Relaxed structures: amorphous Si86B14 oxynitride with 85% N

A learned potential made each cell by melting and quenching, and DFT then relaxed it at 0 K.

A cell of the glass, with its volume free (B6N48O9Si36), relaxed in r2SCAN+rVV10:
99
Lattice="10.2785 0 0 0 10.2785 0 0 0 10.2785" pbc="T T T"
N 8.679 0.987 0.012
N 0.814 5.954 0.112
Si 2.615 2.047 0.161
N 2.39 8.381 0.263
Si 8 2.547 0.536
N 3.535 0.644 0.559
Si 8.205 9.648 0.619
Si 4.725 4.96 0.839
N 6.472 5.231 0.844
Si 9.617 5.224 0.801
N 9.45 8.444 0.917
N 9.465 3.522 1.032
Si 2.056 6.813 1.054
N 2.137 3.265 1.311
Si 0.544 2.55 1.384
N 3.671 6.23 1.364
Si 3.103 9.528 1.395
N 4.658 8.814 1.69
N 6.948 2.404 1.853
N 7.13 9.821 1.872
B 5.692 9.702 2.144
N 4.615 3.85 2.185
N 8.908 6.136 2.167
Si 9.906 7.591 2.34
Si 7.203 5.774 2.399
N 1.239 6.986 2.527
Si 4.443 7.329 2.464
Si 7.078 0.967 2.81
Si 3.013 3.583 2.765
N 0.511 1.663 2.897
N 2.3 9.99 2.881
N 5.426 0.52 3.006
Si 6.058 3.373 3.034
N 5.93 6.757 3.02
B 1.904 1.121 3.127
N 2.93 2.019 3.547
N 7.199 4.525 3.643
O 2.339 4.813 3.565
O 9.634 8.59 3.605
N 3.396 7.619 3.866
Si 4.395 1.245 4.069
N 8.058 1.262 4.081
Si 9.628 1.538 4.145
Si 2.123 6.362 4.122
Si 2.81 9.186 4.355
N 5.378 2.622 4.493
B 5.864 6.916 4.479
O 6.548 8.01 4.929
N 0.631 6.771 5.089
Si 0.012 8.405 5.089
N 3.951 10.218 5.149
Si 7.148 4.934 5.361
N 5.594 5.779 5.398
N 1.46 9.281 5.49
N 10.084 1.088 5.682
N 10.275 4.005 5.715
Si 9.903 5.618 5.794
N 3.063 5.854 5.761
N 8.276 6.168 5.862
B 4.38 5.264 5.98
Si 7.62 7.793 6.14
N 8.931 8.878 6.113
Si 5.606 2.888 6.167
Si 1.108 0.393 6.518
N 7.192 3.586 6.464
Si 3.759 0.476 6.739
O 2.374 1.406 6.653
Si 8.993 0.229 6.766
N 4.532 4.042 6.852
N 5.247 1.399 6.975
Si 2.175 5.771 7.138
Si 0.547 3.685 7.264
O 6.684 8.102 7.419
N 7.707 1.125 7.495
O 0.334 5.72 7.48
B 6.302 0.826 7.78
Si 8.016 2.88 7.838
N 0.082 0.135 7.919
N 2.087 4.19 7.896
N 9.737 2.794 8.206
N 2.213 7.089 8.226
N 3.369 9.826 8.155
Si 3.702 3.749 8.323
O 9.752 7.738 8.673
Si 6.121 8.659 8.836
N 5.832 0.093 8.941
Si 0.671 6.705 8.854
Si 3.182 8.292 8.972
N 3.657 2.244 9.073
O 4.755 7.817 9.115
Si 10.052 1.264 9.163
Si 4.233 0.636 9.282
N 7.363 3.455 9.415
O 4.268 4.685 9.565
N 8.514 5.727 9.802
Si 8.711 7.472 9.913
N 7.414 8.498 9.851
B 7.347 4.852 10
N 0.984 1.576 10.277

A cell of the glass, with its volume free (B6N50O8Si37), relaxed in r2SCAN+rVV10:
101
Lattice="10.3632 0 0 0 10.3632 0 0 0 10.3632" pbc="T T T"
Si 3.353 2.414 0.117
Si 6.129 8.693 0.307
N 3.262 5.789 0.397
Si 6.231 3.603 0.589
N 9.009 5.866 0.554
O 5.694 7.122 0.659
N 4.931 2.538 0.774
Si 0.571 2.582 0.822
Si 10.161 10.135 0.769
Si 2.584 7.353 0.913
Si 9.772 7.384 0.924
N 7.259 1.916 1.145
Si 5.518 0.93 1.246
N 1.385 10.118 1.205
N 2.188 2.454 1.386
N 1 7.187 1.693
N 6.657 4.748 1.817
Si 7.938 5.971 1.887
O 3.674 8.087 1.863
N 8.375 7.685 2.023
N 6.134 9.349 1.978
N 8.876 10.301 1.95
O 9.882 2.733 2.07
Si 8.647 1.656 2.313
N 4.176 0.591 2.374
Si 7.749 9.171 2.637
Si 4.427 9.275 2.688
Si 2.784 1.63 2.827
B 6.282 4.384 3.112
B 0.802 7.249 3.171
O 8.377 5.458 3.355
N 1.607 0.77 3.872
N 8.719 1.748 3.989
N 3.193 2.792 4.013
N 0.561 6.077 4.035
N 0.749 8.466 3.964
N 5.797 3.94 4.213
N 3.452 5.642 4.208
N 3.685 8.893 4.18
N 7.324 9.563 4.273
Si 2.078 9.523 4.364
Si 0.042 1.342 4.562
Si 4.185 4.108 4.614
Si 9.271 5.962 4.596
Si 4.099 7.242 4.834
N 5.751 7.198 4.888
Si 8.054 0.547 5.008
Si 1.959 5.813 5.085
N 8.722 7.51 5.228
Si 6.999 8.188 5.322
Si 10.022 8.677 5.335
N 0.636 2.758 5.351
N 9.667 10.358 5.409
Si 2.414 2.571 5.538
N 9.096 4.621 5.673
B 0.097 4.008 5.777
N 2.708 7.111 5.972
O 7.11 1.247 6.12
N 1.79 9.433 6.064
N 3.643 3.733 6.242
N 1.105 4.936 6.298
B 1.809 8.04 6.487
N 2.639 1.574 6.914
N 6.742 8.773 6.943
Si 8.211 4.87 7.106
N 0.566 7.647 7.221
Si 2.376 10.341 7.372
Si 6.73 1.976 7.527
Si 3.695 2.783 7.641
N 7.121 3.621 7.621
Si 0.581 5.909 7.583
N 6.901 5.925 7.621
O 9.141 9.38 7.714
N 3.866 9.515 7.921
N 5.107 1.813 8.022
Si 6.326 7.489 8.035
N 9.513 5.223 8.219
Si 7.637 9.604 8.203
B 6.44 4.725 8.33
Si 0.074 8.862 8.494
N 4.709 7.192 8.641
N 1.23 10.059 8.599
N 7.62 0.97 8.656
O 1.662 5.925 8.769
B 3.742 8.284 8.78
Si 4.574 0.397 8.871
N 3.128 3.504 9.146
N 7.147 8.408 9.339
N 5.807 4.714 9.63
N 3.212 0.908 9.76
Si 9.512 4.675 9.832
Si 2.194 4.785 9.782
O 8.371 3.459 9.937
N 2.783 8.357 9.87
Si 8.333 1.788 9.975
Si 4.822 6.118 10.037
N 9.917 8.627 10.131
Si 2.138 9.979 10.097
N 5.507 10.233 10.198
N 9.93 1.339 10.333
N 0.677 4.048 10.288

A cell of the glass, with its volume free (B6N48O9Si36), relaxed in r2SCAN+rVV10:
99
Lattice="10.2348 0 0 0 10.2348 0 0 0 10.2348" pbc="T T T"
N 3.918 6.81 0.028
B 2.624 6.047 0.058
Si 6.807 0.954 0.33
N 3.429 1.754 0.313
Si 1.76 2.181 0.467
Si 7.897 6.838 0.622
O 8.311 1.422 0.852
O 6.416 7.487 0.931
O 1.398 8.586 0.925
O 7.646 5.296 1.239
N 1.674 6.061 1.227
N 0.568 1.229 1.446
Si 0.674 4.627 1.388
Si 4.893 7.028 1.428
N 2.009 3.55 1.511
B 9.357 1.001 1.661
B 3.965 1.643 1.655
N 5.665 0.813 1.793
N 9.246 7.101 1.784
Si 0.772 7.402 1.847
N 4.744 5.543 2.325
O 4.457 8.36 2.302
N 4.434 2.852 2.418
Si 3.404 4.246 2.371
N 3.136 0.683 2.46
Si 8.57 5.655 2.551
N 9.822 4.502 2.732
O 8.921 0.312 2.822
Si 4.447 9.899 2.802
Si 1.513 0.956 2.913
Si 5.928 2.207 2.948
N 1.208 7.468 3.522
N 6.621 3.598 3.64
Si 5.858 5.126 3.604
N 7.32 6.083 3.704
N 2.635 4.654 3.892
N 0.76 2.211 4.04
N 1.197 9.989 4.102
Si 8.153 0.09 4.247
Si 10.23 3.757 4.238
N 6.884 1.352 4.356
Si 1.723 6.058 4.449
B 0.986 8.627 4.398
N 4.784 10.016 4.437
N 7.407 8.791 4.572
Si 7.416 7.127 4.996
Si 7.33 2.938 5.145
N 4.923 5.085 5.114
N 0.422 5.217 5.142
Si 0.539 0.962 5.2
Si 3.611 3.927 5.18
N 3.954 2.217 5.308
N 8.865 3.602 5.35
Si 5.854 9.125 5.292
O 5.615 7.463 5.465
N 9.251 0.235 5.552
Si 5.43 1.295 5.702
N 2.665 6.891 5.693
N 0.427 8.387 5.811
Si 4.333 6.448 5.96
Si 9.359 5.036 6.265
N 8.15 6.387 6.347
B 9.492 9.178 6.269
N 6.377 2.594 6.518
N 1.362 1.405 6.607
Si 2.914 2.15 6.707
N 2.795 3.927 6.723
N 5.904 10.128 6.657
Si 1.527 7.572 6.836
N 8.65 8.801 7.392
N 4.233 6.267 7.615
N 10.055 4.889 7.781
Si 7.834 7.312 7.834
N 3.703 1.281 7.951
Si 3.547 4.766 8.054
Si 0.846 1.215 8.227
Si 6.357 3.204 8.19
N 6.218 7.799 8.174
Si 5.929 9.494 8.246
O 9.478 0.972 8.299
N 7.582 4.189 8.424
N 1.473 7.617 8.436
N 4.733 3.75 8.602
B 3.232 10.231 8.557
N 4.264 9.213 8.741
Si 4.594 7.455 8.781
Si 8.708 9.849 8.751
Si 0.911 4.266 8.909
N 1.819 10.189 8.914
N 1.278 2.594 9.092
Si 8.83 4.949 9.077
N 2.378 5.081 9.248
Si 4.382 2.22 9.252
N 8.425 6.638 9.274
N 7.151 9.936 9.428
N 6.049 1.988 9.488
Si 1.061 8.797 9.562
O 9.711 9.162 9.81
N 10.026 4.461 10.214

A cell of the glass, with its volume free (B6N50O8Si37), relaxed in r2SCAN+rVV10:
101
Lattice="10.3763 0 0 0 10.3763 0 0 0 10.3763" pbc="T T T"
N 7.506 8.788 0.038
N 0.691 7.182 0.202
Si 1.931 0.736 0.428
Si 5.918 8.51 0.631
N 3.599 0.514 0.686
N 6.473 1.146 0.741
N 5.61 6.859 0.914
Si 2.129 6.775 1.041
O 2.966 8.189 0.954
N 8.837 0.883 1.121
Si 7.006 4.465 1.085
O 10.014 4.856 1.17
Si 10.316 1.591 1.36
Si 5.062 0.724 1.622
N 0.928 0.207 1.68
Si 7.608 1.621 2
N 7.77 3.316 1.988
N 5.539 9.454 2.06
N 7.111 5.626 2.307
B 6.023 6.564 2.284
N 1.521 6.106 2.516
N 0.131 2.733 2.592
Si 0.43 4.611 2.627
N 4.776 1.663 3.096
Si 7.942 4.464 3.329
O 1.761 8.62 3.289
Si 1.248 10.134 3.281
N 4.162 4.727 3.396
N 5.428 7.221 3.489
N 7.334 1.344 3.645
O 1.853 3.893 3.607
N 2.377 1.041 3.675
Si 5.546 8.934 3.736
B 3.783 0.772 3.768
Si 1.246 2.366 3.815
N 9.535 4.957 3.809
Si 1.667 7.111 3.889
B 3.207 4.047 4.098
Si 6.019 2.399 4.218
Si 4.429 6.081 4.323
N 4.196 9.86 4.407
N 0.025 10.323 4.513
N 6.924 3.922 4.573
O 0.243 7.191 4.796
N 2.909 6.698 4.966
N 6.871 9.273 4.96
Si 7.329 0.602 5.195
Si 9.489 6.023 5.159
N 7.841 6.533 5.309
N 0.726 2.216 5.439
B 10.079 1.147 5.46
N 3.27 3.398 5.455
N 5.963 1.621 5.78
Si 6.786 5.2 5.797
N 5.153 5.597 5.818
Si 0.329 9.222 5.813
O 1.952 8.762 5.895
Si 7.642 8.118 6.042
Si 3.502 9.576 5.952
N 8.727 1.22 6.12
Si 2.264 2.258 6.299
N 9.182 8.741 6.395
Si 4.078 4.471 6.571
O 9.866 5.402 6.63
N 3.03 0.66 6.688
Si 2.839 7.116 6.723
N 4.182 8.301 6.912
B 5.798 2.299 7.064
N 0.467 10.296 7.237
N 7.319 4.804 7.371
N 3.001 5.467 7.369
N 4.882 3.379 7.536
N 7.061 8.094 7.719
Si 8.379 1.913 7.772
Si 9.348 9.747 7.819
Si 1.863 0.539 7.947
Si 8.934 4.88 7.895
N 1.798 2.29 7.983
N 6.794 2.343 8.099
N 1.82 7.343 8.179
Si 5.343 7.916 8.174
N 9.393 3.212 8.325
Si 6.213 3.987 8.446
N 8.464 0.494 8.733
Si 2.228 5.751 8.828
N 5.283 6.35 8.764
Si 0.642 3.084 8.961
N 9.654 8.578 8.973
Si 8.166 7.736 9.123
N 0.846 4.777 9.169
Si 0.879 8.252 9.247
N 8.779 6.041 9.277
N 1.974 9.846 9.434
N 4.96 8.963 9.577
N 6.102 4.546 10.111
B 5.583 6.007 10.058
Si 10.202 5.749 10.208
Si 7.802 0.165 10.314
N 0.869 2.029 10.339
Si 3.497 9.325 10.278
O 2.91 5.775 10.356

A cell of the glass, with its volume free (B6N48O9Si36), relaxed in r2SCAN+rVV10:
99
Lattice="10.2883 0 0 0 10.2883 0 0 0 10.2883" pbc="T T T"
Si 8.544 8.905 0.029
N 1.153 1.608 0.218
N 4.732 9.034 0.226
N 3.535 6.48 0.397
B 2.257 5.675 0.546
N 9.442 7.586 0.718
Si 2.07 2.923 0.834
N 3.707 2.382 0.908
O 6.079 4.212 0.948
Si 9.58 5.891 0.908
Si 0.64 0.224 1.085
Si 5.44 2.694 1.092
N 1.06 6.149 1.184
Si 4.559 7.727 1.225
N 1.701 9.176 1.221
N 8.786 2.953 1.384
O 7.691 9.409 1.384
Si 0.703 7.792 1.512
N 6.214 7.078 1.72
Si 6.615 5.402 1.982
N 8.418 5.346 2.098
O 1.302 3.371 2.21
O 5.899 1.638 2.28
B 8.883 4.02 2.377
Si 7.212 8.322 2.483
N 10.181 0.646 2.625
Si 9.006 1.866 2.733
N 3.799 8.093 2.796
Si 2.355 8.997 2.85
N 0.902 8.036 3.22
O 5.887 4.753 3.272
N 9.485 3.425 3.606
N 2.363 0.15 3.749
Si 6.285 0.85 3.675
N 6.239 9.258 3.726
N 8.378 7.929 3.789
Si 1.164 3.26 3.863
N 7.827 1.608 3.999
N 2.946 2.859 4.026
Si 0.69 0.424 4.165
Si 4.755 8.172 4.201
Si 9.988 8.001 4.398
Si 3.357 1.352 4.615
N 5.85 6.927 4.556
N 5.063 0.99 4.832
B 3.039 4.077 4.755
Si 8.371 3.057 4.948
N 1.616 4.596 4.871
Si 5.784 5.203 4.878
Si 7.099 8.018 4.947
N 0.724 1.908 4.975
N 10.279 9.534 5.224
N 7.249 4.256 5.332
N 4.208 4.602 5.353
O 10.137 6.724 5.415
N 4.014 8.775 5.634
Si 1.134 5.864 5.908
O 2.505 6.728 5.902
Si 4.624 0.007 6.227
N 3.153 0.93 6.327
N 9.197 3.023 6.531
Si 0.513 2.309 6.629
N 7.179 8.232 6.587
Si 2.863 8.056 6.752
Si 0.56 9.694 6.817
N 5.852 5.615 6.851
Si 4.465 4.636 7.029
Si 7.193 4.608 7.008
N 7.975 0.654 7.283
N 1.464 8.563 7.471
N 0.434 0.871 7.6
N 1.852 3.016 7.56
N 0.75 5.4 7.617
Si 3.209 1.913 7.699
N 8.197 5.853 7.695
Si 7.147 9.612 7.674
N 5.435 10.008 7.709
Si 8.221 2.177 7.791
N 4.534 3.038 7.769
Si 6.983 7.084 7.966
N 6.961 3.288 8.067
N 3.419 5.436 8.101
O 3.775 8.041 8.237
Si 9.567 5.265 8.347
Si 2.03 4.493 8.436
B 5.713 2.747 8.575
N 7.655 8.501 8.937
N 3.42 0.831 9.05
Si 4.37 9.63 9.043
Si 4.172 6.6 9.085
O 5.797 6.664 9.083
N 9.205 2.401 9.183
Si 0.039 1.147 9.258
N 5.588 1.981 9.812
N 9.362 4.734 9.942
B 4.147 1.635 10.026
N 2.055 4.354 10.131
N 9.758 10.1 10.153
B 9.046 3.317 10.272
